Relaxed structures: Pm-3m BaNbO3(100) on Im-3m W(100)

5 cells of BaNbO3(100) on 8 of W(100), with [02-1] along [01-1]; the film is strained by −2.2% and −2.2% in the plane and +1.6% along its normal. The learned potential PET-MAD placed the film on the substrate, for up to three pairs of terminations. DFT then relaxed up to 6 Å on each side of the interface, with the rest of the substrate held and the rest of the film rigid, and the same atoms of each slab alone.

The interface (15 Ba, 15 Nb, 45 O and 64 W atoms), relaxed in r2SCAN+rVV10:
139
Lattice="6.3177 6.3177 0 -6.3177 6.3177 0 0 0 38.4" pbc="T T F"
W -1.573 1.579 7.454
W -4.732 4.738 7.454
W -1.573 4.738 7.454
W 1.586 4.738 7.454
W -4.732 7.897 7.454
W -1.573 7.897 7.454
W 1.586 7.897 7.454
W -1.573 11.055 7.454
W -3.156 3.159 8.849
W 0.002 3.159 8.849
W -6.315 6.318 8.849
W -3.156 6.318 8.849
W 0.002 6.318 8.849
W 3.161 6.318 8.849
W -3.156 9.477 8.849
W 0.002 9.477 8.849
W -1.579 1.579 10.5
W 1.58 1.579 10.5
W -4.738 4.738 10.5
W -1.579 4.738 10.5
W 1.58 4.738 10.5
W 4.739 4.738 10.5
W -1.579 7.897 10.5
W 1.58 7.897 10.5
W 0 0 12.043
W -3.159 3.159 12.043
W 0 3.159 12.043
W 3.159 3.159 12.043
W -3.159 6.318 12.043
W 0 6.318 12.043
W 3.159 6.318 12.043
W 0 9.476 12.043
W 1.577 1.581 13.638
W -4.738 4.738 13.644
W -1.581 4.736 13.638
W 1.58 4.738 13.644
W 4.74 4.741 13.638
W -1.579 7.897 13.648
W 1.582 7.895 13.638
W -1.579 1.579 13.663
W -0.006 3.168 15.203
W -6.307 6.324 15.203
W -3.155 6.322 15.198
W -0.005 6.321 15.198
W 3.166 6.308 15.204
W -3.153 9.472 15.198
W -0.003 9.471 15.198
W 3.149 9.47 15.203
W 1.62 1.627 16.773
W -4.738 4.738 16.814
W 1.58 4.738 16.813
W -1.627 4.778 16.773
W 1.54 7.849 16.773
W -1.531 11.015 16.773
W -1.578 1.579 16.869
W -1.579 7.896 16.902
W 0.22 0.262 18.377
W 2.978 3.076 18.369
W -0.26 3.379 18.376
W -3.076 6.137 18.367
W 3.423 6.097 18.377
W 0.183 6.399 18.369
W 2.941 9.213 18.377
W -0.082 9.655 18.367
Nb -1.577 7.896 20.074
O -2.544 6.158 20.424
O 0.161 6.93 20.425
O -3.316 8.862 20.425
O -0.612 9.635 20.424
O 0.416 0.903 20.503
Nb 1.026 2.863 20.503
O -0.901 3.574 20.503
Nb -2.862 4.183 20.503
O 4.066 5.902 20.504
Nb 2.137 6.611 20.504
O 2.747 8.572 20.503
Nb -0.292 11.609 20.504
O -4.736 4.737 20.999
O 1.582 4.737 20.999
Ba -1.577 1.578 22.537
Ba 3.496 4.097 22.627
Ba -0.332 5.376 22.627
Ba -4.096 6.651 22.627
Ba 0.943 9.14 22.627
O 0.903 2.752 22.718
O -2.751 4.057 22.718
O 2.262 6.721 22.718
O -1.576 7.896 22.693
O -0.403 11.734 22.718
Nb 0.944 2.835 24.724
Nb -2.834 4.098 24.723
O -4.735 4.737 24.712
O 1.582 4.737 24.712
Nb 2.221 6.638 24.724
Nb -1.576 7.895 24.691
Nb -0.319 11.693 24.724
O 0.315 0.943 24.776
O -0.942 3.469 24.776
O -2.214 6.003 24.757
O 4.106 6.004 24.777
O 0.316 7.258 24.757
O -3.469 8.532 24.757
O 2.85 8.53 24.776
O -0.939 9.788 24.757
Ba -1.578 1.577 26.783
O 0.952 2.842 26.808
O -2.838 4.106 26.808
Ba 3.477 4.104 26.783
Ba -0.314 5.367 26.783
Ba -4.105 6.631 26.783
O 2.216 6.633 26.808
O -1.575 7.896 26.808
Ba 0.949 9.158 26.783
O -0.311 11.687 26.808
O 0.32 0.945 28.894
Nb 0.951 2.841 28.887
O -0.943 3.472 28.893
Nb -2.839 4.105 28.887
O -4.734 4.736 28.893
O 1.584 4.736 28.894
O -2.207 5.999 28.894
O 4.111 5.999 28.893
Nb 2.215 6.632 28.887
O 0.32 7.263 28.893
Nb -1.576 7.895 28.887
O -3.47 8.526 28.893
O 2.847 8.526 28.894
O -0.944 9.79 28.894
Nb -0.312 11.686 28.887
Ba -1.574 1.58 30.902
O 0.951 2.838 30.939
O -2.84 4.101 30.939
Ba 3.48 4.107 30.902
Ba -0.31 5.371 30.902
Ba -4.101 6.634 30.902
O 2.214 6.628 30.939
O -1.576 7.892 30.939
Ba 0.953 9.161 30.902
O -0.313 11.682 30.939

The strained slab of Pm-3m BaNbO3(100) alone (15 Ba, 15 Nb and 45 O atoms), relaxed in r2SCAN+rVV10:
75
Lattice="6.3177 6.3177 0 -6.3177 6.3177 0 0 0 24" pbc="T T F"
O 0.323 0.941 6.844
O -0.941 3.469 6.844
O -4.731 4.732 6.844
O 1.586 4.732 6.844
O -2.204 5.995 6.844
O 4.114 5.996 6.844
O 0.323 7.259 6.844
O -3.468 8.522 6.844
O 2.85 8.523 6.844
O -0.94 9.786 6.844
Nb 0.955 2.836 6.93
Nb -2.836 4.1 6.931
Nb 2.218 6.627 6.931
Nb -1.573 7.891 6.931
Nb -0.309 11.681 6.931
Ba -1.573 1.573 8.86
O 0.955 2.836 8.885
O -2.836 4.1 8.885
Ba 3.481 4.1 8.86
Ba -0.309 5.363 8.859
Ba -4.1 6.627 8.86
O 2.218 6.627 8.885
O -1.572 7.89 8.885
Ba 0.954 9.154 8.86
O -0.309 11.681 8.885
O 0.323 0.941 10.965
Nb 0.955 2.836 10.968
O -0.94 3.468 10.965
Nb -2.836 4.1 10.968
O -4.731 4.732 10.965
O 1.587 4.732 10.965
O -2.204 5.995 10.965
O 4.114 5.995 10.965
Nb 2.219 6.627 10.968
O 0.323 7.259 10.965
Nb -1.572 7.89 10.968
O -3.467 8.522 10.965
O 2.85 8.522 10.965
O -0.94 9.786 10.965
Nb -0.309 11.681 10.968
O 0.956 2.837 13.04
O -2.834 4.101 13.04
Ba 3.481 4.099 13.015
Ba -0.31 5.363 13.015
Ba -4.1 6.626 13.015
O 2.22 6.628 13.04
O -1.571 7.891 13.04
Ba 4.744 7.89 13.015
Ba 0.954 9.153 13.015
O -0.307 11.682 13.04
O 0.324 0.94 15.126
Nb 0.956 2.836 15.119
O -0.939 3.467 15.125
Nb -2.835 4.1 15.119
O -4.729 4.731 15.125
O 1.588 4.731 15.126
O -2.203 5.994 15.126
O 4.115 5.995 15.125
Nb 2.219 6.627 15.119
O 0.325 7.258 15.125
Nb -1.571 7.891 15.119
O -3.466 8.522 15.125
O 2.851 8.522 15.126
O -0.939 9.785 15.126
Nb -0.308 11.681 15.119
Ba -1.569 1.575 17.134
Ba 3.485 4.103 17.134
Ba -0.306 5.366 17.134
Ba -4.096 6.63 17.134
Ba 0.958 9.157 17.134
O 0.955 2.833 17.171
O -2.836 4.096 17.171
O 2.219 6.624 17.171
O -1.572 7.887 17.171
O -0.309 11.678 17.171
